Relaxed surfaces of TlHf3N2 (P63/mmc)

Miller indices refer to the conventional cell with roughly a = 3.2 Å, c = 20.2 Å. A slab's termination, or an adsorbate's site, needn't be the most stable one. Unless it was free, the lattice is the bulk crystal's, which may come from another functional.

A (10-12) slab (24 Hf, 16 N and 8 Tl atoms), relaxed in r2SCAN with the first 18 atoms held:
48
Lattice="3.2141 0 0 0 21.0226 0 0 0 28.0039" pbc="T T F"
N 0 20.293 12.104
Hf 1.607 11.045 12.451
Hf 0 8.3 12.66
Hf 1.607 18.811 12.66
Hf 1.607 5.555 12.868
N 0 17.33 13.215
Hf 1.607 15.821 13.763
N 1.607 9.29 13.894
Tl 1.607 2.676 14.002
Tl 0 13.187 14.002
N 0 6.573 14.11
Hf 0 0.042 14.241
N 1.607 19.556 14.789
Hf 0 10.308 15.136
Hf 1.607 7.563 15.344
Hf 0 18.074 15.344
Hf 0 4.818 15.552
N 1.607 16.593 15.899
Hf 1.607 7.123 7.785
Tl 1.607 4.017 8.312
N 0 8.219 8.747
Hf 0 1.374 9.004
N 1.607 20.96 9.319
Hf 0 6.28 10.12
Hf 1.607 8.987 10.098
Hf 0 19.602 10.082
N 1.607 18.019 10.488
Tl 1.607 13.893 11.104
Hf 0 16.664 11.125
Tl 0 3.478 11.205
N 0 10.086 11.275
N 1.607 7.306 11.443
Hf 1.607 0.817 11.529
Hf 0 15.046 16.475
N 0 8.557 16.561
N 1.607 5.777 16.729
Tl 1.607 12.384 16.799
Tl 0 1.97 16.9
Hf 1.607 20.221 16.879
N 0 18.866 17.516
Hf 0 6.876 17.906
Hf 1.607 9.583 17.884
Hf 1.607 17.283 17.922
N 0 15.925 18.685
Hf 1.607 14.488 19
N 1.607 7.644 19.256
Tl 0 11.846 19.692
Hf 0 8.74 20.219

A (10-10) slab (24 Hf, 16 N and 8 Tl atoms), relaxed in r2SCAN with the first 24 atoms held:
48
Lattice="3.2141 0 0 0 20.2721 0 0 0 28.9177" pbc="T T F"
N 1.607 1.281 12.139
N 1.607 8.855 12.139
Hf 1.607 12.728 12.139
Hf 1.607 17.681 12.139
Hf 0 0 13.067
Tl 0 5.068 13.067
Hf 0 10.136 13.067
Tl 0 15.204 13.067
Hf 1.607 2.592 13.995
Hf 1.607 7.545 13.995
N 1.607 11.417 13.995
N 1.607 18.991 13.995
N 0 1.281 14.923
N 0 8.855 14.923
Hf 0 12.728 14.923
Hf 0 17.681 14.923
Hf 1.607 0 15.851
Tl 1.607 5.068 15.851
Hf 1.607 10.136 15.851
Tl 1.607 15.204 15.851
Hf 0 2.592 16.778
Hf 0 7.545 16.778
N 0 11.417 16.778
N 0 18.991 16.778
Tl 0 5.068 7.458
Hf 1.607 2.492 8.606
Hf 1.607 7.644 8.606
N 0 1.171 9.295
N 0 8.965 9.295
Tl 1.607 5.068 10.228
Hf 1.607 0.045 10.388
Hf 1.607 10.091 10.388
Hf 0 2.604 11.192
Hf 0 7.532 11.192
N 0 11.516 11.197
N 0 18.892 11.197
N 1.607 1.38 17.721
N 1.607 8.756 17.721
Hf 1.607 12.74 17.726
Hf 1.607 17.668 17.726
Hf 0 10.181 18.53
Hf 0 20.227 18.53
Tl 0 15.204 18.69
N 1.607 11.307 19.622
N 1.607 19.101 19.622
Hf 0 12.628 20.312
Hf 0 17.78 20.312
Tl 1.607 15.204 21.459

A (10-16) slab (30 Hf, 20 N and 10 Tl atoms), relaxed in r2SCAN:
60
Lattice="3.2141 0 0 0 26.2657 0 0 0 25.7418" pbc="T T F"
Tl 0 12.173 7.214
Hf 1.607 1.758 7.813
N 0 6.319 8.147
Hf 1.607 14.488 8.486
Hf 0 4.3 8.592
N 0 15.953 8.554
N 0 19.078 8.732
Hf 1.607 17.529 8.865
Hf 1.607 20.498 8.994
Hf 1.607 6.941 9.168
N 0 2.128 9.27
Tl 1.607 10.025 9.295
Tl 0 23.127 9.407
Hf 0 26.22 9.746
N 1.607 4.789 10.153
Hf 0 12.506 10.458
N 1.607 14.146 10.634
Hf 1.607 2.499 10.759
Hf 0 15.704 10.887
N 1.607 17.29 11.002
Hf 0 18.894 11.102
N 1.607 0.353 11.335
Hf 0 5.054 11.648
Tl 0 8.151 11.637
Tl 1.607 21.426 11.834
Hf 1.607 24.436 11.852
N 0 2.933 12.309
Hf 1.607 10.673 12.515
N 0 12.29 12.66
Hf 0 0.743 12.871
Hf 1.607 13.876 12.871
N 0 15.462 13.081
Hf 1.607 17.079 13.227
N 0 24.82 13.433
Hf 1.607 3.316 13.889
Tl 1.607 6.326 13.908
Tl 0 19.601 14.105
Hf 0 22.698 14.094
N 1.607 1.133 14.407
Hf 0 8.858 14.639
N 1.607 10.463 14.74
Hf 0 12.048 14.855
Hf 1.607 25.254 14.983
N 1.607 13.606 15.108
Hf 0 15.246 15.284
N 1.607 22.964 15.589
Hf 0 1.533 15.996
Tl 0 4.625 16.335
Tl 1.607 17.728 16.446
N 0 25.625 16.471
Hf 1.607 20.812 16.574
Hf 1.607 7.254 16.748
Hf 1.607 10.223 16.877
N 0 8.674 17.009
Hf 0 23.453 17.149
N 0 11.799 17.188
Hf 1.607 13.265 17.256
N 0 21.433 17.594
Hf 1.607 25.994 17.929
Tl 0 15.579 18.528

A (0001) slab (6 Hf, 4 N and 2 Tl atoms), relaxed in r2SCAN with the first 5 atoms held:
12
Lattice="3.2141 0 0 -1.6071 2.7835 0 0 0 32.7956" pbc="T T F"
Hf 1.607 0.928 12.683
Tl 0 0 15.16
Hf 1.607 0.928 17.636
N 0 1.856 18.946
Hf 0 0 20.228
Hf 0 1.856 7.496
N 1.607 0.928 8.836
Hf 0 0 10.095
N 0 1.856 11.387
N 1.607 0.928 21.504
Hf 0 1.856 22.841
Tl 0 0 25.447

A (10-14) slab (30 Hf, 20 N and 10 Tl atoms), relaxed in r2SCAN:
60
Lattice="3.2141 0 0 0 23.1285 0 0 0 26.7783" pbc="T T F"
N 1.607 9.521 7.72
Tl 0 1.754 8.244
Hf 0 4.961 8.188
Tl 0 13.471 8.174
N 0 20.672 8.269
Hf 1.607 22.141 8.284
Hf 1.607 7.619 8.511
Hf 0 10.324 8.619
N 0 17.545 8.713
Hf 1.607 19.173 8.709
Hf 1.607 16.082 8.961
N 1.607 5.522 9.54
N 0 8.36 9.951
Hf 1.607 3.49 10.48
Hf 0 20.993 10.622
Tl 1.607 12.026 10.758
N 1.607 19.369 10.838
Tl 1.607 0.51 10.919
Hf 0 6.207 10.964
Hf 0 17.774 11.045
N 1.607 16.215 11.145
Hf 0 14.597 11.305
Hf 1.607 8.914 11.372
N 0 4.188 11.958
N 1.607 6.9 12.397
Hf 0 2.156 12.951
Hf 1.607 19.614 13.033
Tl 0 10.649 13.336
N 0 18.027 13.261
Hf 1.607 4.864 13.389
Hf 1.607 16.428 13.389
Tl 0 22.208 13.442
N 0 14.83 13.518
Hf 1.607 13.243 13.746
Hf 0 7.572 13.828
N 1.607 2.829 14.381
N 0 5.54 14.82
Hf 1.607 0.814 15.406
Hf 0 18.26 15.473
N 1.607 16.642 15.633
Hf 0 15.083 15.734
Hf 0 3.521 15.815
Tl 1.607 9.219 15.859
N 1.607 13.488 15.94
Tl 1.607 20.831 16.021
Hf 0 11.864 16.156
Hf 1.607 6.238 16.298
N 0 1.368 16.827
N 1.607 4.207 17.239
Hf 1.607 16.775 17.817
Hf 1.607 13.684 18.069
N 0 15.312 18.065
Hf 0 22.533 18.16
Hf 1.607 2.109 18.268
Tl 0 7.974 18.534
Hf 1.607 10.716 18.494
N 0 12.185 18.509
Hf 0 4.768 18.59
Tl 0 19.386 18.605
N 1.607 0.207 19.059

A (20-23) slab (48 Hf, 32 N and 16 Tl atoms), relaxed in r2SCAN with the first 51 atoms held:
96
Lattice="3.2141 0 0 1.6071 41.3952 0 0 0 29.2679" pbc="T T F"
Hf 1.607 37.36 11.817
Hf 1.607 19.294 11.885
Hf 1.607 1.228 11.953
Hf 1.607 11.53 12.181
Tl 3.214 34.747 12.226
N 1.607 30.851 12.371
N 3.214 17.852 12.535
Hf 3.214 8.805 12.567
N 1.607 41.153 12.598
N 3.214 28.154 12.763
Tl 1.607 24.258 12.907
Hf 1.607 6.079 12.953
Hf 1.607 16.381 13.18
Hf 3.214 39.711 13.248
Hf 3.214 21.645 13.317
Hf 3.214 31.947 13.544
Tl 3.214 13.768 13.589
N 1.607 9.873 13.734
Hf 1.607 29.221 13.93
N 1.607 38.268 13.898
N 1.607 20.175 13.961
N 3.214 7.175 14.126
Tl 1.607 3.279 14.271
Hf 3.214 26.496 14.316
Hf 3.214 36.798 14.543
Hf 3.214 18.732 14.611
Hf 3.214 0.667 14.68
Hf 3.214 10.969 14.907
Tl 1.607 34.185 14.952
N 3.214 30.289 15.097
Hf 1.607 8.243 15.293
N 1.607 17.29 15.262
N 3.214 40.591 15.324
N 1.607 27.592 15.489
Tl 3.214 23.696 15.634
Hf 3.214 5.518 15.679
Hf 3.214 15.82 15.906
Hf 1.607 21.083 16.043
Hf 1.607 39.149 15.975
Tl 1.607 13.207 16.315
Hf 1.607 31.385 16.27
N 3.214 9.311 16.46
N 3.214 37.707 16.625
N 3.214 19.613 16.687
Hf 3.214 28.66 16.656
N 1.607 6.614 16.852
Tl 3.214 2.718 16.997
Hf 1.607 25.935 17.042
Hf 1.607 18.171 17.338
Hf 1.607 36.237 17.269
Hf 1.607 0.105 17.406
Hf 1.607 7.292 7.79
Tl 1.607 4.22 8.502
N 3.214 8.454 8.676
Hf 3.214 27.652 9.141
Hf 3.214 1.619 9.383
N 1.607 0.209 9.797
Tl 3.214 24.622 9.946
Hf 1.607 9.312 9.973
N 1.607 28.821 10.017
Hf 3.214 6.609 10.173
Hf 1.607 40.279 10.639
Hf 1.607 22.064 10.747
N 3.214 10.557 11.028
N 3.214 20.631 11.106
N 3.214 38.721 11.133
Hf 3.214 29.7 11.302
Tl 3.214 3.877 11.418
N 1.607 7.724 11.421
Hf 1.607 26.992 11.535
Hf 1.607 10.426 17.659
N 1.607 29.732 17.807
Tl 3.214 33.588 17.802
Hf 3.214 7.767 17.941
N 3.214 16.705 17.962
N 1.607 40.138 18.09
N 3.214 26.973 18.156
Tl 1.607 23.176 18.586
Hf 3.214 38.581 18.584
Hf 1.607 15.231 18.651
Hf 3.214 20.408 18.739
Tl 3.214 12.633 19.101
Hf 3.214 30.855 19.053
N 1.607 8.65 19.241
Hf 1.607 28.151 19.259
N 1.607 37.256 19.425
N 1.607 19.093 19.454
Hf 3.214 35.845 19.84
Hf 3.214 17.533 19.952
Hf 3.214 9.801 20.177
N 3.214 29.011 20.55
Tl 1.607 33.246 20.718
N 1.607 16.227 20.809
Hf 3.214 14.802 21.214
Hf 1.607 30.176 21.437
Tl 1.607 12.068 21.823

A (0001) slab (12 Hf, 8 N and 4 Tl atoms), relaxed in r2SCAN:
24
Lattice="3.2141 0 0 0 5.5671 0 0 0 35.2721" pbc="T T F"
Tl 0 0.708 7.468
Hf 0 3.613 9.939
Hf 1.607 0.887 9.982
N 0 1.796 11.316
N 1.607 4.567 11.299
Hf 1.607 2.719 12.579
Hf 0 5.497 12.568
N 1.607 0.858 13.858
N 0 3.648 13.854
Hf 0 1.792 15.157
Hf 1.607 4.576 15.16
Tl 1.607 2.721 17.635
Tl 0 5.505 17.637
Hf 0 1.793 20.112
Hf 1.607 4.575 20.115
N 1.607 0.865 21.418
N 0 3.642 21.414
Hf 1.607 2.713 22.704
Hf 0 5.503 22.693
N 0 1.784 23.973
N 1.607 4.58 23.957
Hf 1.607 0.83 25.333
Hf 0 3.67 25.29
Tl 1.607 3.491 27.804

A (10-11) slab (24 Hf, 16 N and 8 Tl atoms), relaxed in r2SCAN with the first 24 atoms held:
48
Lattice="3.2141 0 0 1.6071 20.4623 0 0 0 28.911" pbc="T T F"
N 3.214 10.806 12.041
Hf 1.607 19.705 12.326
N 1.607 8.141 12.611
Tl 3.214 4.264 13.015
Hf 1.607 11.978 13.138
N 3.214 18.309 13.071
Hf 1.607 1.684 13.598
Hf 3.214 9.285 13.705
Hf 1.607 16.885 13.812
N 3.214 0.26 14.339
Hf 1.607 6.591 14.271
Tl 3.214 14.305 14.394
N 1.607 10.428 14.798
Hf 3.214 19.326 15.084
N 3.214 7.763 15.369
Tl 1.607 3.885 15.773
N 1.607 17.931 15.828
Hf 3.214 11.6 15.896
Hf 3.214 1.305 16.355
Hf 1.607 8.906 16.462
Hf 3.214 16.506 16.569
Hf 3.214 6.212 17.029
N 3.214 20.343 17.096
Tl 1.607 13.927 17.152
Tl 3.214 5.033 7.445
Hf 1.607 2.346 8.233
N 3.214 0.953 8.733
Hf 1.607 7.406 8.937
Hf 3.214 20.168 9.675
N 3.214 8.617 9.794
Tl 1.607 4.65 10.198
N 1.607 18.644 10.276
Hf 3.214 2.087 10.822
Hf 1.607 9.586 11.032
Hf 3.214 17.377 11.078
Tl 1.607 14.626 11.426
Hf 3.214 6.948 11.49
N 1.607 0.663 11.606
N 3.214 10.063 17.53
Hf 1.607 18.891 17.733
N 1.607 7.262 18.114
Hf 1.607 11.272 18.693
N 3.214 17.637 18.661
Hf 3.214 8.577 19.078
Hf 1.607 16.247 19.151
Tl 3.214 13.741 20.143
N 1.607 9.524 20.311
Hf 3.214 10.741 21.114

A (20-21) slab (48 Hf, 32 N and 16 Tl atoms), relaxed in r2SCAN with the first 54 atoms held:
96
Lattice="3.2141 0 0 1.6071 40.6396 0 0 0 29.8724" pbc="T T F"
Hf 1.607 17.321 11.897
N 3.214 31.361 11.931
Tl 3.214 4.675 11.959
N 1.607 21.185 12.162
Hf 3.214 9.731 12.306
N 3.214 38.916 12.449
Hf 1.607 2.141 12.715
Tl 3.214 14.787 12.653
N 1.607 28.741 12.681
Hf 1.607 32.604 12.946
Hf 3.214 19.843 13
Hf 1.607 7.082 13.054
N 1.607 10.946 13.319
Tl 3.214 24.899 13.347
Hf 1.607 37.546 13.285
N 3.214 0.77 13.551
Hf 3.214 29.955 13.694
N 1.607 18.501 13.838
Tl 3.214 35.012 14.041
N 3.214 8.325 14.069
Hf 1.607 22.365 14.103
Hf 3.214 12.189 14.335
Hf 1.607 27.306 14.442
Hf 3.214 40.068 14.389
Tl 1.607 4.484 14.736
Hf 3.214 17.131 14.674
N 1.607 31.17 14.708
N 3.214 20.994 14.939
Hf 1.607 9.54 15.083
N 1.607 38.726 15.226
Tl 1.607 14.596 15.43
Hf 3.214 1.95 15.492
N 3.214 28.55 15.458
Hf 3.214 32.414 15.723
Hf 3.214 6.891 15.831
Hf 1.607 19.653 15.777
N 3.214 10.755 16.096
Tl 1.607 24.709 16.124
Hf 3.214 37.355 16.062
N 1.607 0.579 16.328
Hf 1.607 29.765 16.471
N 3.214 18.311 16.615
N 1.607 8.135 16.846
Tl 1.607 34.821 16.818
Hf 3.214 22.174 16.88
Hf 1.607 11.999 17.112
Hf 3.214 27.116 17.219
Hf 1.607 39.877 17.166
Tl 3.214 4.294 17.513
Hf 1.607 16.94 17.451
N 3.214 30.98 17.485
N 1.607 20.804 17.716
Hf 3.214 9.35 17.86
N 3.214 38.535 18.003
Tl 3.214 25.257 7.743
Hf 1.607 7.551 7.782
N 3.214 8.822 8.497
Hf 1.607 22.62 8.713
Tl 1.607 4.646 8.959
Hf 1.607 27.736 9.068
N 3.214 21.258 9.314
Hf 1.607 9.843 9.663
N 3.214 29.008 9.839
Hf 3.214 2.224 10.122
Hf 3.214 7.199 10.237
Hf 1.607 20.066 10.33
N 3.214 11.215 10.548
Tl 1.607 25.075 10.513
N 1.607 0.87 10.708
N 3.214 18.588 11.04
Hf 1.607 30.053 11.008
N 1.607 8.485 11.32
Hf 3.214 22.561 11.304
Hf 1.607 12.288 11.596
Hf 3.214 27.462 11.649
Hf 1.607 40.322 11.717
Hf 1.607 1.646 18.242
N 1.607 28.252 18.242
Tl 3.214 14.398 18.253
Hf 3.214 19.391 18.455
Hf 1.607 32.227 18.527
Hf 1.607 37.144 18.86
N 1.607 10.439 18.976
N 3.214 0.445 19.142
Hf 3.214 29.62 19.147
N 1.607 18.194 19.469
Hf 3.214 11.731 19.71
Tl 3.214 34.616 19.651
Hf 3.214 39.61 19.854
Hf 3.214 16.831 20.055
N 1.607 30.662 20.317
N 1.607 38.419 20.868
Tl 1.607 14.205 21.024
Hf 3.214 31.932 21.096
Hf 3.214 37.057 21.454
Tl 1.607 34.413 22.418

A (10-13) slab (24 Hf, 16 N and 8 Tl atoms), relaxed in r2SCAN with the first 18 atoms held:
48
Lattice="3.2141 0 0 1.6071 21.9246 0 0 0 25.9646" pbc="T T F"
N 3.214 18.266 11.172
Tl 3.214 14.058 11.446
Hf 1.607 16.701 11.531
Hf 3.214 5.562 11.96
Hf 1.607 8.312 12.089
Hf 3.214 11.061 12.218
Hf 3.214 21.847 12.647
Tl 3.214 2.566 12.733
N 1.607 20.282 13.006
N 1.607 6.42 13.317
N 3.214 9.143 13.435
Hf 3.214 18.744 13.376
N 1.607 17.206 13.746
Tl 1.607 12.998 14.02
Hf 3.214 15.641 14.105
Hf 1.607 4.502 14.534
Hf 3.214 7.252 14.663
Hf 1.607 10.001 14.792
Tl 3.214 4.669 7.516
Hf 1.607 1.91 7.655
N 3.214 0.445 7.79
Hf 3.214 20.931 8.397
N 3.214 11.297 8.556
Tl 1.607 15.203 8.633
N 1.607 19.317 8.589
Hf 3.214 17.893 9.018
Hf 1.607 6.77 9.393
Hf 1.607 12.177 9.378
Hf 3.214 9.472 9.515
Hf 3.214 1.06 10.082
Tl 1.607 3.729 10.147
N 3.214 21.368 10.491
N 3.214 7.459 10.744
N 1.607 10.331 10.876
Hf 1.607 19.811 10.877
Hf 1.607 20.681 15.165
N 3.214 19.246 15.621
Tl 1.607 1.33 15.685
Hf 1.607 17.629 15.844
N 3.214 5.311 15.888
N 1.607 8.104 15.979
N 3.214 16.187 16.417
Hf 1.607 14.708 16.526
Tl 3.214 11.987 16.796
Hf 3.214 3.55 17.197
Hf 1.607 6.179 17.257
Hf 3.214 8.849 17.268
N 1.607 4.304 18.152

A (10-18) slab (36 Hf, 24 N and 12 Tl atoms), relaxed in r2SCAN:
72
Lattice="3.2141 0 0 0 30.1137 0 0 0 25.7034" pbc="T T F"
Hf 0 2.832 7.62
Tl 0 21.785 7.606
Hf 0 10.482 7.67
Tl 0 6.073 7.792
N 1.607 12 7.819
N 0 0.936 8.282
Hf 0 13.542 8.263
N 1.607 15.126 8.284
Hf 0 28.787 8.544
Hf 0 16.515 8.72
N 0 26.666 8.826
Hf 0 24.606 8.882
Hf 1.607 8.355 9.291
Tl 1.607 19.185 9.447
Hf 1.607 1.07 9.646
N 0 10.002 9.719
Tl 1.607 4.136 9.985
N 1.607 29.013 10.043
Hf 1.607 11.532 10.11
Hf 1.607 26.807 10.331
N 0 13.097 10.359
N 1.607 24.56 10.425
Hf 1.607 22.278 10.478
Hf 1.607 14.703 10.612
Hf 0 6.418 11.226
N 1.607 7.966 11.596
Tl 0 17.176 11.625
Hf 0 29.11 11.62
Hf 0 9.49 11.887
N 0 26.91 11.935
Hf 0 24.654 12.021
Tl 0 2.025 12.084
Hf 0 20.152 12.147
N 0 22.414 12.072
N 1.607 11.047 12.291
Hf 0 12.617 12.513
Hf 1.607 4.385 13.19
N 0 5.955 13.412
Tl 1.607 14.977 13.62
N 1.607 24.701 13.631
Hf 1.607 26.963 13.557
Hf 1.607 22.461 13.683
Hf 1.607 7.512 13.817
N 1.607 20.205 13.769
N 0 9.036 14.107
Hf 1.607 18.006 14.084
Tl 1.607 29.939 14.078
Hf 1.607 10.584 14.478
Hf 0 2.299 15.091
Hf 0 24.838 15.226
N 1.607 3.905 15.345
N 0 22.556 15.279
Hf 0 20.309 15.372
Hf 0 5.47 15.594
Tl 0 12.866 15.718
N 0 18.103 15.66
N 1.607 7 15.984
Hf 0 15.932 16.058
Tl 0 27.93 16.257
Hf 0 8.647 16.412
Hf 1.607 22.51 16.821
N 1.607 20.45 16.877
Hf 1.607 0.487 16.984
Hf 1.607 18.328 17.16
N 0 1.876 17.42
Hf 1.607 3.46 17.441
N 1.607 16.066 17.421
N 0 5.002 17.884
Tl 1.607 10.929 17.911
Hf 1.607 6.52 18.033
Hf 1.607 14.17 18.083
Tl 1.607 25.33 18.097

A (10-15) slab (30 Hf, 20 N and 10 Tl atoms), relaxed in r2SCAN with the first 24 atoms held:
60
Lattice="3.2141 0 0 1.6071 24.5898 0 0 0 26.1941" pbc="T T F"
Hf 3.214 8.356 11.005
Tl 1.607 14.11 11.579
Hf 1.607 11.018 11.707
N 3.214 6.25 11.81
N 1.607 21.445 12.113
Hf 3.214 23.05 12.09
Hf 3.214 16.677 12.216
N 1.607 18.282 12.192
Hf 3.214 19.863 12.153
N 1.607 8.888 12.495
Hf 3.214 4.119 12.598
Tl 3.214 1.027 12.726
Hf 1.607 6.781 13.3
Tl 3.214 12.534 13.874
Hf 3.214 9.442 14.002
N 1.607 4.674 14.105
Hf 1.607 18.288 14.447
N 3.214 19.87 14.408
Hf 1.607 21.475 14.384
Hf 1.607 15.101 14.51
N 3.214 16.706 14.487
N 3.214 7.312 14.79
Hf 1.607 2.544 14.893
Tl 3.214 24.042 15.021
N 3.214 0.008 7.453
Hf 1.607 1.473 7.615
N 1.607 21.437 7.614
Hf 3.214 23.057 7.737
Hf 3.214 19.909 7.785
Tl 3.214 4.204 7.854
Hf 3.214 7.388 8.124
N 1.607 11.975 8.153
Hf 1.607 9.996 8.72
Tl 3.214 15.744 9.022
Hf 3.214 12.662 9.144
N 1.607 7.81 9.53
Hf 3.214 0.084 9.821
Hf 1.607 18.232 9.871
N 3.214 19.889 9.918
Hf 1.607 21.45 9.932
N 3.214 23.046 9.875
N 3.214 10.589 10.236
Hf 1.607 5.696 10.268
Tl 1.607 2.701 10.378
Hf 3.214 5.196 15.584
Hf 1.607 7.844 16.314
N 3.214 2.953 16.356
Tl 1.607 10.985 16.414
Hf 3.214 16.693 16.631
Hf 3.214 19.799 16.62
Hf 3.214 13.688 16.688
N 1.607 18.317 16.772
N 1.607 15.149 16.884
N 1.607 5.71 17.056
Hf 3.214 0.845 17.45
Tl 1.607 22.337 17.537
Hf 1.607 3.525 17.86
N 1.607 1.543 18.431
Hf 3.214 6.13 18.446
Tl 3.214 9.143 18.964
